Relaxed structures from a DFT study of these cases:
- bis(ethylcyclopentadienyl)ruthenium adsorbed on a full inhibitor layer of bis(dimethylamino)dimethylsilane (bound by SiMe2(NMe2)2 + H* → SiC4H12N* + C2H7N; 1.7 per nm²) on amorphous HfO2 with 6.7 OH per nm²
- the reaction O-H* + Ru(EtCp)2 → O-Ru(EtCp)* + EtCpH (Ru(EtCp)2 = bis(ethylcyclopentadienyl)ruthenium) at a full inhibitor layer of bis(dimethylamino)dimethylsilane (bound by SiMe2(NMe2)2 + H* → SiC4H12N* + C2H7N; 1.7 per nm²) on amorphous HfO2 with 6.7 OH per nm²
- the reaction O-[C4H12NSi]* + Ru(EtCp)2 → O-Ru(EtCp)* + [C4H12NSi]EtCp (Ru(EtCp)2 = bis(ethylcyclopentadienyl)ruthenium) at a full inhibitor layer of bis(dimethylamino)dimethylsilane (bound by SiMe2(NMe2)2 + H* → SiC4H12N* + C2H7N; 1.7 per nm²) on amorphous HfO2 with 6.7 OH per nm²
- bis(ethylcyclopentadienyl)ruthenium adsorbed on a full inhibitor layer of bis(dimethylamino)dimethylsilane (bound by SiMe2(NMe2)2 + H* → SiC4H12N* + C2H7N; 1.7 per nm²), less one molecule per cell, on amorphous HfO2 with 6.7 OH per nm²
- the reaction O-[C4H12NSi]* + Ru(EtCp)2 → O-Ru(EtCp)* + [C4H12NSi]EtCp (Ru(EtCp)2 = bis(ethylcyclopentadienyl)ruthenium) at a full inhibitor layer of bis(dimethylamino)dimethylsilane (bound by SiMe2(NMe2)2 + H* → SiC4H12N* + C2H7N; 1.7 per nm²), less one molecule per cell, on amorphous HfO2 with 6.7 OH per nm²
- the reaction O-H* + Ru(EtCp)2 → O-Ru(EtCp)* + EtCpH (Ru(EtCp)2 = bis(ethylcyclopentadienyl)ruthenium) at a full inhibitor layer of bis(dimethylamino)dimethylsilane (bound by SiMe2(NMe2)2 + H* → SiC4H12N* + C2H7N; 1.7 per nm²), less one molecule per cell, on amorphous HfO2 with 6.7 OH per nm²

They can include metastable forms and reference structures, such as a clean host or a free molecule. Learned potentials proposed many of the starting structures, and made any amorphous part.

A slab (C18H43Hf28NO63RuSi), relaxed in r2SCAN+rVV10 with the first 49 atoms held:
155
Lattice="11.0452 0 0 -0.3012 10.8186 0 0 0 30" pbc="T T F"
H 3.936 6.808 6
O 4.147 7.473 6.655
H 0.503 1.544 7.021
H 2.618 3.776 7.005
O 1.034 0.885 7.479
O 1.971 3.436 7.627
H 6.892 8.544 7.691
O 1.544 9.102 7.87
O 9.528 8.735 8.066
Hf 3.057 7.979 8.209
H 4.377 10.627 8.22
O 2.018 6.307 8.3
O 4.565 9.685 8.312
O 6.901 8.257 8.61
Hf -0.088 9.996 8.559
O 10.165 4.413 8.75
Hf 2.333 1.742 8.914
O 4.261 1.958 8.916
Hf 1.026 4.792 8.981
H 6.879 6.044 8.958
O 9.872 0.572 9.287
O 6.962 5.309 9.578
O 7.571 2.533 9.751
Hf 8.725 8.243 9.782
O 1.72 0.124 9.932
Hf 5.617 9.168 10.042
O 1.548 3.061 10.13
Hf 8.717 4.309 10.109
O 3.958 7.954 10.117
Hf 5.618 2.347 10.356
O 9.403 6.454 10.389
O 10.53 9.066 10.431
O 5.564 0.263 10.567
Hf 8.797 1.012 10.78
O 7.66 9.826 10.836
O 0.983 5.385 10.872
O 5.046 4.194 10.951
O 6.887 7.56 10.973
O 9.74 2.813 11.216
Hf 6.206 5.764 11.69
O 1.466 8.172 11.661
Hf 0.733 10.249 11.7
Hf -0.152 6.857 11.828
Hf 0.517 3.438 11.92
O 7.726 4.499 11.956
O 4.279 2.079 12.061
O 6.846 1.814 12.203
Hf 3.387 7.977 12.179
O 5.192 9.052 12.168
O 9.974 0.179 12.252
O 4.179 6.129 12.343
O 1.006 1.494 12.358
Hf 5.176 0.303 12.637
O 10.275 5.051 12.581
O 2.783 10.186 12.563
Hf 7.379 8.681 12.75
Hf 4.036 3.959 12.809
O 9.406 8.104 12.807
O 2.065 4.034 13.14
O 6.743 6.883 13.461
O 6.731 10.466 13.466
Hf 7.481 3.161 13.584
O 5.8 4.308 13.607
O 0.443 9.917 13.729
O 0.411 6.875 13.936
Hf 10.77 1.072 13.989
O -0.071 3.172 14.176
O 8.853 1.75 14.297
O 3.006 8.107 14.28
O 4.209 10.807 14.54
Hf 10.253 5.172 14.562
Hf 10.16 8.603 14.747
Hf 2.258 10.061 14.727
O 3.825 2.758 14.78
O 8.295 4.721 14.828
O 7.901 8.742 14.881
O 6.532 1.892 14.995
H 5.674 4.989 14.967
Hf 7.884 0.15 15.139
O 1.492 1.257 15.101
Hf 1.862 3.325 15.078
O 3.241 5.242 15.139
Hf 7.468 6.666 15.377
O 9.595 10.519 15.386
Hf 1.948 6.805 15.488
O 9.503 6.84 15.604
O 0.756 5.023 15.821
Hf 4.836 1.475 15.906
O 5.793 5.436 15.869
O 0.991 8.659 15.872
O 3.276 0.139 16.639
O 6.519 0.071 16.744
Hf 4.116 4.921 16.978
H 2.529 0.561 17.078
O 2.463 3.49 17.161
O 7.047 7.345 17.22
H 6.086 10.036 17.177
H 8.099 2.763 17.321
O 4.947 2.928 17.381
O 2.827 6.509 17.385
H 7.765 4.477 17.501
H 1.705 3.929 17.566
H 6.505 6.713 17.716
H 10.749 8.117 17.677
H 3.65 9.428 17.775
H 0.755 5.319 17.924
H 5.732 2.972 18.016
C 8.026 3.574 18.055
H 9.534 6.965 18.122
H 9.014 3.714 18.515
C 10.261 7.665 18.547
O 5.294 5.364 18.609
H 8.737 9.17 18.703
H 1.235 10.481 18.727
H 5.409 7.664 18.824
C 3.69 9.092 18.798
N 6.995 3.277 19.047
C 0.576 5.446 18.99
H 7.472 1.238 19.133
H 3.363 1.39 19.148
H 10.788 4.775 19.269
C 0.235 6.885 19.31
C 9.523 8.743 19.329
C 4.608 8.139 19.355
Ru 2.531 7.341 19.471
H 8.072 6.238 19.591
H 10.187 9.551 19.638
C 1.733 10.565 19.697
H 1.815 1.902 19.821
C 7.315 2.082 19.814
Si 6.182 4.669 19.767
C 2.79 9.517 19.802
C 2.605 1.152 19.898
H 2.42 4.399 19.902
C 1.778 5.271 19.89
H 9.045 8.333 20.223
H 8.229 2.204 20.415
C 7.465 5.857 20.415
H 6.494 1.824 20.482
H 0.968 10.377 20.456
C 0.683 7.15 20.613
C 4.261 7.938 20.705
H 4.458 3.212 20.782
H 3.065 1.24 20.885
H 7.022 6.725 20.91
C 1.635 6.14 20.993
C 3.127 8.769 20.983
C 5.103 4.018 21.143
H 8.132 5.367 21.13
H 0.38 7.988 21.224
H 4.75 7.274 21.401
H 4.452 4.82 21.5
H 2.14 6.071 21.945
H 2.618 8.848 21.933
H 5.673 3.642 21.995

A slab (C11H33Hf28NO63RuSi), relaxed in r2SCAN+rVV10 with the first 49 atoms held:
138
Lattice="11.0452 0 0 -0.3012 10.8186 0 0 0 30" pbc="T T F"
H 3.936 6.808 6
O 4.147 7.473 6.655
H 0.503 1.544 7.021
H 2.618 3.776 7.005
O 1.034 0.885 7.479
O 1.971 3.436 7.627
H 6.892 8.544 7.691
O 1.544 9.102 7.87
O 9.528 8.735 8.066
Hf 3.057 7.979 8.209
H 4.377 10.627 8.22
O 2.018 6.307 8.3
O 4.565 9.685 8.312
O 6.901 8.257 8.61
Hf -0.088 9.996 8.559
O 10.165 4.413 8.75
Hf 2.333 1.742 8.914
O 4.261 1.958 8.916
Hf 1.026 4.792 8.981
H 6.879 6.044 8.958
O 9.872 0.572 9.287
O 6.962 5.309 9.578
O 7.571 2.533 9.751
Hf 8.725 8.243 9.782
O 1.72 0.124 9.932
Hf 5.617 9.168 10.042
O 1.548 3.061 10.13
Hf 8.717 4.309 10.109
O 3.958 7.954 10.117
Hf 5.618 2.347 10.356
O 9.403 6.454 10.389
O 10.53 9.066 10.431
O 5.564 0.263 10.567
Hf 8.797 1.012 10.78
O 7.66 9.826 10.836
O 0.983 5.385 10.872
O 5.046 4.194 10.951
O 6.887 7.56 10.973
O 9.74 2.813 11.216
Hf 6.206 5.764 11.69
O 1.466 8.172 11.661
Hf 0.733 10.249 11.7
Hf -0.152 6.857 11.828
Hf 0.517 3.438 11.92
O 7.726 4.499 11.956
O 4.279 2.079 12.061
O 6.846 1.814 12.203
Hf 3.387 7.977 12.179
O 5.192 9.052 12.168
O 9.95 0.153 12.265
O 0.973 1.468 12.337
O 4.179 6.116 12.327
Hf 5.153 0.302 12.639
O 10.297 5.037 12.595
O 2.796 10.181 12.557
Hf 7.389 8.699 12.74
Hf 4.032 4.008 12.797
O 9.411 8.089 12.796
O 2.088 3.837 13.13
O 6.744 6.888 13.466
O 6.699 10.458 13.486
Hf 7.495 3.129 13.601
O 5.795 4.259 13.626
O 0.459 9.901 13.731
O 0.392 6.87 13.918
Hf 10.782 1.051 13.983
O -0.079 3.15 14.214
O 3.047 8.115 14.246
O 8.865 1.722 14.265
O 4.458 0.121 14.544
Hf 10.244 5.163 14.579
O 8.294 4.712 14.805
Hf 10.18 8.588 14.753
O 7.952 8.759 14.836
Hf 2.265 10.081 14.76
H 5.827 4.896 14.918
O 3.231 5.157 14.892
Hf 7.915 0.128 15.14
O 1.557 1.215 15.071
O 6.577 1.87 15.082
Hf 1.847 3.293 15.119
O 3.893 2.842 15.21
Hf 7.444 6.709 15.367
Hf 1.99 6.786 15.383
O 9.633 10.513 15.399
O 9.479 6.839 15.643
O 0.776 5.035 15.806
O 5.884 5.356 15.844
O 1.017 8.608 15.858
Hf 4.941 1.36 16.088
Hf 4.161 4.66 16.692
O 6.256 10.725 16.723
O 3.08 10.782 16.725
O 6.703 7.661 16.987
H 6.16 9.801 17.021
O 3.043 6.393 17.074
O 2.366 3.54 17.198
H 2.715 0.237 17.363
O 5.083 2.858 17.529
H 6.014 7.226 17.502
H 8.208 3.633 17.587
H 1.7 4.116 17.595
H 7.624 5.274 17.879
H 0.209 6.703 17.943
H 5.798 3.117 18.189
H 10.387 9.002 18.334
C 7.956 4.357 18.37
H 9.101 7.8 18.418
H 1.889 9.254 18.4
O 4.812 5.475 18.593
H 8.866 4.592 18.938
C 10.01 8.153 18.909
Ru 3.213 6.863 19.015
C 0.016 7.045 18.965
N 6.894 3.843 19.235
C 2.086 8.614 19.247
H 7.775 1.945 19.397
H 10.673 6.178 19.509
C 1.296 7.483 19.614
H 7.17 7.05 19.655
Si 5.758 5.037 19.867
H 9.75 8.508 19.909
C 7.37 2.729 20.047
H 4.046 9.376 20.041
C 3.244 8.655 20.105
C 6.696 6.52 20.485
H 6.551 2.296 20.62
H 8.166 3.028 20.743
C 1.978 6.839 20.718
H 4.279 3.288 20.778
H 6.042 7.229 20.994
C 3.152 7.582 21.048
C 4.754 4.187 21.18
H 1.637 5.939 21.211
H 7.483 6.222 21.185
H 3.96 4.853 21.521
H 3.846 7.366 21.845
H 5.353 3.902 22.047

A slab (C4H25Hf28NO63Si), relaxed in r2SCAN+rVV10 with the first 49 atoms held:
122
Lattice="11.0452 0 0 -0.3012 10.8186 0 0 0 30" pbc="T T F"
H 3.936 6.808 6
O 4.147 7.473 6.655
H 0.503 1.544 7.021
H 2.618 3.776 7.005
O 1.034 0.885 7.479
O 1.971 3.436 7.627
H 6.892 8.544 7.691
O 1.544 9.102 7.87
O 9.528 8.735 8.066
Hf 3.057 7.979 8.209
H 4.377 10.627 8.22
O 2.018 6.307 8.3
O 4.565 9.685 8.312
O 6.901 8.257 8.61
Hf -0.088 9.996 8.559
O 10.165 4.413 8.75
Hf 2.333 1.742 8.914
O 4.261 1.958 8.916
Hf 1.026 4.792 8.981
H 6.879 6.044 8.958
O 9.872 0.572 9.287
O 6.962 5.309 9.578
O 7.571 2.533 9.751
Hf 8.725 8.243 9.782
O 1.72 0.124 9.932
Hf 5.617 9.168 10.042
O 1.548 3.061 10.13
Hf 8.717 4.309 10.109
O 3.958 7.954 10.117
Hf 5.618 2.347 10.356
O 9.403 6.454 10.389
O 10.53 9.066 10.431
O 5.564 0.263 10.567
Hf 8.797 1.012 10.78
O 7.66 9.826 10.836
O 0.983 5.385 10.872
O 5.046 4.194 10.951
O 6.887 7.56 10.973
O 9.74 2.813 11.216
Hf 6.206 5.764 11.69
O 1.466 8.172 11.661
Hf 0.733 10.249 11.7
Hf -0.152 6.857 11.828
Hf 0.517 3.438 11.92
O 7.726 4.499 11.956
O 4.279 2.079 12.061
O 6.846 1.814 12.203
Hf 3.387 7.977 12.179
O 5.192 9.052 12.168
O 9.971 0.174 12.259
O 1 1.491 12.353
O 4.179 6.12 12.351
O 2.789 10.187 12.55
Hf 5.155 0.297 12.628
O 10.291 5.045 12.598
Hf 7.383 8.701 12.743
Hf 4.041 3.957 12.821
O 9.406 8.104 12.794
O 2.074 3.984 13.151
O 6.744 6.897 13.47
O 6.699 10.47 13.481
Hf 7.501 3.151 13.586
O 5.813 4.303 13.601
O 0.451 9.915 13.735
O 0.385 6.892 13.922
Hf 10.792 1.071 13.995
O -0.065 3.163 14.212
O 3.001 8.114 14.245
O 8.866 1.738 14.263
O 4.466 0.071 14.53
Hf 10.236 5.168 14.582
Hf 10.149 8.611 14.75
O 8.292 4.711 14.82
O 7.939 8.775 14.84
Hf 2.255 10.083 14.759
O 3.885 2.809 14.914
H 5.795 4.882 14.932
Hf 7.907 0.149 15.136
O 1.553 1.243 15.098
O 6.57 1.913 15.06
Hf 1.863 3.34 15.121
O 3.217 5.23 15.112
Hf 7.434 6.703 15.373
Hf 1.909 6.822 15.389
O 9.621 10.532 15.398
O 9.47 6.852 15.625
O 0.769 5.059 15.798
O 5.879 5.322 15.86
O 0.994 8.639 15.876
Hf 4.894 1.422 15.968
O 3.102 10.763 16.697
O 6.225 10.806 16.701
Hf 4.184 4.804 16.864
O 6.706 7.63 16.991
H 6.087 9.899 17.021
O 2.432 3.55 17.188
O 2.983 6.575 17.203
H 2.491 10.786 17.437
O 4.94 2.866 17.497
H 7.618 4.557 17.527
H 8.097 2.874 17.642
H 6.126 7.139 17.588
H 2.709 2.775 17.686
H 3.058 7.075 18.017
H 5.676 3.01 18.199
C 7.915 3.779 18.231
O 5.057 5.519 18.555
H 8.854 4.074 18.717
N 6.839 3.545 19.199
H 7.793 6.66 19.358
H 7.456 1.576 19.582
Si 5.998 5.001 19.771
C 7.202 2.486 20.136
C 7.239 6.309 20.232
H 6.743 7.178 20.67
H 6.367 2.257 20.797
H 8.072 2.753 20.754
H 4.276 3.685 20.972
H 7.959 5.933 20.964
C 4.956 4.501 21.23
H 4.342 5.351 21.536
H 5.548 4.193 22.094

A slab (C18H43Hf28NO63RuSi), relaxed in r2SCAN+rVV10 with the first 49 atoms held:
155
Lattice="11.0452 0 0 -0.3012 10.8186 0 0 0 30" pbc="T T F"
H 3.936 6.808 6
O 4.147 7.473 6.655
H 0.503 1.544 7.021
H 2.618 3.776 7.005
O 1.034 0.885 7.479
O 1.971 3.436 7.627
H 6.892 8.544 7.691
O 1.544 9.102 7.87
O 9.528 8.735 8.066
Hf 3.057 7.979 8.209
H 4.377 10.627 8.22
O 2.018 6.307 8.3
O 4.565 9.685 8.312
O 6.901 8.257 8.61
Hf -0.088 9.996 8.559
O 10.165 4.413 8.75
Hf 2.333 1.742 8.914
O 4.261 1.958 8.916
Hf 1.026 4.792 8.981
H 6.879 6.044 8.958
O 9.872 0.572 9.287
O 6.962 5.309 9.578
O 7.571 2.533 9.751
Hf 8.725 8.243 9.782
O 1.72 0.124 9.932
Hf 5.617 9.168 10.042
O 1.548 3.061 10.13
Hf 8.717 4.309 10.109
O 3.958 7.954 10.117
Hf 5.618 2.347 10.356
O 9.403 6.454 10.389
O 10.53 9.066 10.431
O 5.564 0.263 10.567
Hf 8.797 1.012 10.78
O 7.66 9.826 10.836
O 0.983 5.385 10.872
O 5.046 4.194 10.951
O 6.887 7.56 10.973
O 9.74 2.813 11.216
Hf 6.206 5.764 11.69
O 1.466 8.172 11.661
Hf 0.733 10.249 11.7
Hf -0.152 6.857 11.828
Hf 0.517 3.438 11.92
O 7.726 4.499 11.956
O 4.279 2.079 12.061
O 6.846 1.814 12.203
Hf 3.387 7.977 12.179
O 5.192 9.052 12.168
O 9.964 0.177 12.267
O 0.997 1.497 12.362
O 4.191 6.129 12.369
Hf 5.16 0.301 12.634
O 10.294 5.048 12.616
O 2.777 10.191 12.555
Hf 7.398 8.719 12.727
Hf 4.053 3.935 12.846
O 9.414 8.102 12.778
O 2.074 4.033 13.149
O 6.767 6.897 13.466
O 6.711 10.475 13.461
Hf 7.479 3.169 13.592
O 5.806 4.324 13.659
O 0.444 9.91 13.734
O 0.368 6.894 13.942
Hf 10.787 1.075 14.006
O -0.052 3.174 14.232
O 2.998 8.098 14.227
O 8.867 1.762 14.284
O 4.484 0 14.535
Hf 10.219 5.175 14.606
Hf 10.145 8.611 14.744
O 3.842 2.714 14.771
O 8.275 4.716 14.835
O 7.978 8.799 14.804
Hf 2.247 10.086 14.759
O 6.543 1.894 15.005
Hf 7.902 0.16 15.125
O 1.543 1.219 15.106
Hf 1.875 3.338 15.108
H 5.768 4.868 15.213
O 3.178 5.15 15.245
Hf 7.367 6.745 15.35
Hf 1.939 6.815 15.365
O 9.626 10.541 15.416
O 9.409 6.871 15.652
Hf 4.871 1.428 15.921
O 0.74 5.077 15.854
O 0.997 8.625 15.881
O 5.869 5.378 16.074
O 6.271 7.953 16.577
O 3.091 10.783 16.704
O 6.215 10.801 16.671
H 5.375 7.644 16.751
H 6.058 9.841 16.826
Hf 4.106 4.823 17.095
O 3.194 6.834 17.093
O 2.462 3.418 17.171
H 2.745 0.048 17.409
O 5.096 2.918 17.373
H 8.312 4.992 17.424
H 8.285 2.701 17.569
H 2.604 2.696 17.786
H 5.914 3.221 17.853
H 3.096 7.229 17.966
H 1.18 5.451 18.096
H 1.358 8.28 18.18
H 9.969 7.773 18.27
C 7.938 5.142 18.443
H 10.31 9.5 18.394
H 7.297 6.022 18.454
C 8.054 2.775 18.639
H 5.708 7.106 18.704
H 7.546 1.857 18.935
N 7.199 3.952 18.855
C 10.418 8.541 18.905
O 4.105 5.09 18.989
H 8.814 5.336 19.082
C 0.854 8.23 19.147
H 7.423 8.798 19.064
H 9.005 2.845 19.187
C 1.141 5.632 19.161
H 4.95 8.537 19.372
C 5.637 7.716 19.604
C 1.037 6.893 19.789
H 9.863 8.578 19.844
H 1.294 9 19.79
H 5.515 1.72 19.852
C 7.017 8.285 19.937
H 1.223 3.536 19.965
H 4.198 2.881 20.083
C 1.177 4.597 20.155
H 7.714 7.492 20.217
Si 6.385 3.973 20.432
C 5.165 2.554 20.465
Ru 2.942 5.825 20.553
C 5.076 6.886 20.692
H 6.961 8.993 20.768
C 5.67 5.576 21.213
C 1.031 6.641 21.203
C 1.085 5.227 21.43
H 5.044 2.182 21.485
H 8.097 2.535 21.57
H 8.568 4.236 21.637
C 4.131 7.361 21.608
H 3.73 8.365 21.624
C 7.717 3.551 21.704
H 6.481 5.867 21.91
C 4.449 5.127 22.007
H 0.958 7.404 21.965
H 1.052 4.727 22.387
H 4.39 4.179 22.523
C 3.735 6.275 22.454
H 7.322 3.621 22.722
H 3.054 6.337 23.291

A slab (C7H22Hf28O63Ru), relaxed in r2SCAN+rVV10 with the first 49 atoms held:
121
Lattice="11.0452 0 0 -0.3012 10.8186 0 0 0 30" pbc="T T F"
H 3.936 6.808 6
O 4.147 7.473 6.655
H 0.503 1.544 7.021
H 2.618 3.776 7.005
O 1.034 0.885 7.479
O 1.971 3.436 7.627
H 6.892 8.544 7.691
O 1.544 9.102 7.87
O 9.528 8.735 8.066
Hf 3.057 7.979 8.209
H 4.377 10.627 8.22
O 2.018 6.307 8.3
O 4.565 9.685 8.312
O 6.901 8.257 8.61
Hf -0.088 9.996 8.559
O 10.165 4.413 8.75
Hf 2.333 1.742 8.914
O 4.261 1.958 8.916
Hf 1.026 4.792 8.981
H 6.879 6.044 8.958
O 9.872 0.572 9.287
O 6.962 5.309 9.578
O 7.571 2.533 9.751
Hf 8.725 8.243 9.782
O 1.72 0.124 9.932
Hf 5.617 9.168 10.042
O 1.548 3.061 10.13
Hf 8.717 4.309 10.109
O 3.958 7.954 10.117
Hf 5.618 2.347 10.356
O 9.403 6.454 10.389
O 10.53 9.066 10.431
O 5.564 0.263 10.567
Hf 8.797 1.012 10.78
O 7.66 9.826 10.836
O 0.983 5.385 10.872
O 5.046 4.194 10.951
O 6.887 7.56 10.973
O 9.74 2.813 11.216
Hf 6.206 5.764 11.69
O 1.466 8.172 11.661
Hf 0.733 10.249 11.7
Hf -0.152 6.857 11.828
Hf 0.517 3.438 11.92
O 7.726 4.499 11.956
O 4.279 2.079 12.061
O 6.846 1.814 12.203
Hf 3.387 7.977 12.179
O 5.192 9.052 12.168
O 9.956 0.163 12.264
O 0.979 1.477 12.339
O 4.174 6.113 12.33
O 2.796 10.182 12.549
Hf 5.155 0.3 12.636
O 10.297 5.036 12.597
Hf 7.383 8.693 12.746
Hf 4.03 4.003 12.773
O 9.406 8.09 12.792
O 2.09 3.873 13.152
O 6.735 6.882 13.471
O 6.694 10.458 13.486
Hf 7.48 3.126 13.611
O 5.776 4.244 13.619
O 0.451 9.901 13.729
O 0.39 6.868 13.912
Hf 10.789 1.06 13.989
O -0.069 3.154 14.231
O 3.024 8.113 14.232
O 8.862 1.726 14.263
O 4.44 0.14 14.535
Hf 10.229 5.152 14.582
O 8.283 4.701 14.808
Hf 10.159 8.592 14.752
O 7.941 8.758 14.838
Hf 2.252 10.089 14.759
H 5.788 4.875 14.945
O 3.203 5.179 15.008
Hf 7.914 0.127 15.14
O 1.573 1.219 15.066
O 6.565 1.86 15.09
Hf 1.866 3.324 15.151
O 3.899 2.842 15.288
Hf 7.426 6.689 15.383
Hf 1.944 6.8 15.351
O 9.63 10.516 15.394
O 9.467 6.836 15.625
O 0.751 5.052 15.826
O 5.873 5.32 15.862
O 0.997 8.61 15.86
Hf 4.933 1.327 16.09
O 3.111 10.685 16.71
O 6.253 10.7 16.714
Hf 4.183 4.667 16.817
O 6.695 7.639 16.989
H 6.162 9.774 17.009
O 3.046 6.526 17.094
O 2.34 3.561 17.234
H 2.493 10.767 17.441
O 5.051 2.804 17.602
H 1.667 4.134 17.619
H 6.149 7.137 17.608
H 3.117 6.916 17.973
H 5.525 2.935 18.426
H 0.742 5.804 18.432
O 4.936 5.407 18.557
H 1.081 7.425 18.986
H 9.705 6.887 19.201
C 0.774 6.432 19.327
C 10.417 6.51 19.936
H 1.658 3.671 20.04
Ru 3.833 5.485 20.044
H 10.08 5.526 20.265
C 1.771 5.9 20.305
C 2.05 4.516 20.587
H 10.403 7.175 20.801
C 2.521 6.67 21.257
H 2.556 7.749 21.294
C 2.95 4.452 21.698
H 3.377 3.556 22.119
C 3.234 5.784 22.11
H 3.927 6.07 22.885

A slab (C18H43Hf28NO63RuSi), relaxed in r2SCAN+rVV10 with the first 49 atoms held:
155
Lattice="11.0452 0 0 -0.3012 10.8186 0 0 0 30" pbc="T T F"
H 3.936 6.808 6
O 4.147 7.473 6.655
H 0.503 1.544 7.021
H 2.618 3.776 7.005
O 1.034 0.885 7.479
O 1.971 3.436 7.627
H 6.892 8.544 7.691
O 1.544 9.102 7.87
O 9.528 8.735 8.066
Hf 3.057 7.979 8.209
H 4.377 10.627 8.22
O 2.018 6.307 8.3
O 4.565 9.685 8.312
O 6.901 8.257 8.61
Hf -0.088 9.996 8.559
O 10.165 4.413 8.75
Hf 2.333 1.742 8.914
O 4.261 1.958 8.916
Hf 1.026 4.792 8.981
H 6.879 6.044 8.958
O 9.872 0.572 9.287
O 6.962 5.309 9.578
O 7.571 2.533 9.751
Hf 8.725 8.243 9.782
O 1.72 0.124 9.932
Hf 5.617 9.168 10.042
O 1.548 3.061 10.13
Hf 8.717 4.309 10.109
O 3.958 7.954 10.117
Hf 5.618 2.347 10.356
O 9.403 6.454 10.389
O 10.53 9.066 10.431
O 5.564 0.263 10.567
Hf 8.797 1.012 10.78
O 7.66 9.826 10.836
O 0.983 5.385 10.872
O 5.046 4.194 10.951
O 6.887 7.56 10.973
O 9.74 2.813 11.216
Hf 6.206 5.764 11.69
O 1.466 8.172 11.661
Hf 0.733 10.249 11.7
Hf -0.152 6.857 11.828
Hf 0.517 3.438 11.92
O 7.726 4.499 11.956
O 4.279 2.079 12.061
O 6.846 1.814 12.203
Hf 3.387 7.977 12.179
O 5.192 9.052 12.168
O 9.971 0.173 12.262
O 1.002 1.498 12.366
O 4.194 6.131 12.373
O 2.779 10.189 12.549
Hf 5.143 0.3 12.642
O 10.289 5.049 12.612
Hf 7.395 8.723 12.724
O 9.413 8.101 12.781
Hf 4.051 3.929 12.858
O 2.068 4.049 13.144
O 6.767 6.895 13.459
O 6.708 10.476 13.465
Hf 7.485 3.161 13.588
O 5.811 4.32 13.669
O 0.45 9.909 13.738
O 0.375 6.896 13.94
Hf 10.787 1.069 14.003
O -0.057 3.172 14.223
O 3.01 8.102 14.235
O 8.872 1.755 14.271
O 4.473 0.024 14.534
Hf 10.229 5.176 14.597
O 3.817 2.705 14.746
Hf 10.152 8.611 14.742
O 8.283 4.717 14.846
O 7.974 8.789 14.807
Hf 2.263 10.102 14.764
O 6.571 1.917 15.034
Hf 7.898 0.164 15.124
O 1.533 1.215 15.113
Hf 1.871 3.323 15.095
H 5.813 4.819 15.196
O 3.211 5.146 15.234
Hf 7.377 6.738 15.329
Hf 1.952 6.819 15.369
O 9.621 10.537 15.413
O 9.415 6.868 15.651
O 0.756 5.085 15.833
O 1.001 8.612 15.89
Hf 4.895 1.465 15.973
O 5.89 5.321 16.075
O 6.253 7.902 16.571
H 5.351 7.586 16.704
O 3.1 10.786 16.708
O 6.218 10.796 16.677
H 6.035 9.843 16.823
Hf 4.105 4.718 17.038
O 3.166 6.758 17.134
O 2.34 3.445 17.195
O 4.921 2.915 17.332
H 2.77 0.043 17.428
H 8.305 3.104 17.549
H 2.681 2.652 17.622
H 6.504 4.373 17.73
H 8.619 5.443 17.779
H 1.186 5.408 17.978
H 3.073 7.184 17.993
H 9.902 7.585 18.059
H 1.233 8.25 18.214
H 10.074 9.313 18.357
C 7.815 3.115 18.527
H 7.309 6.447 18.461
H 7.159 2.253 18.606
N 7.007 4.359 18.622
C 7.9 5.541 18.599
H 5.587 7.563 18.689
C 10.227 8.324 18.794
O 4.427 5.139 19.041
C 1.141 5.547 19.047
C 0.66 8.117 19.135
H 7.084 9.436 19.117
H 4.634 8.926 19.248
H 8.564 3.103 19.314
H 8.453 5.604 19.535
C 5.377 8.184 19.559
C 0.906 6.767 19.728
H 9.599 8.236 19.683
H 1.425 3.446 19.776
H 0.989 8.883 19.844
H 5.302 1.997 19.922
H 3.746 2.826 19.984
C 1.252 4.485 20.008
C 6.668 8.898 19.971
Si 5.705 4.439 20.111
H 7.413 8.18 20.319
C 4.755 2.817 20.395
Ru 2.836 5.904 20.474
C 4.833 7.332 20.644
H 6.485 9.61 20.778
C 0.863 6.454 21.13
H 7.418 2.829 21.234
C 5.5 6.091 21.17
C 7.139 3.88 21.343
H 8.059 4.476 21.311
C 1.063 5.044 21.301
H 3.203 8.622 21.381
H 4.706 2.585 21.463
C 3.757 7.695 21.454
H 6.451 6.324 21.672
H 0.694 7.173 21.918
C 4.428 5.605 22.106
H 1.076 4.508 22.238
H 6.752 3.986 22.363
C 3.505 6.631 22.382
H 4.503 4.702 22.696
H 2.769 6.64 23.173
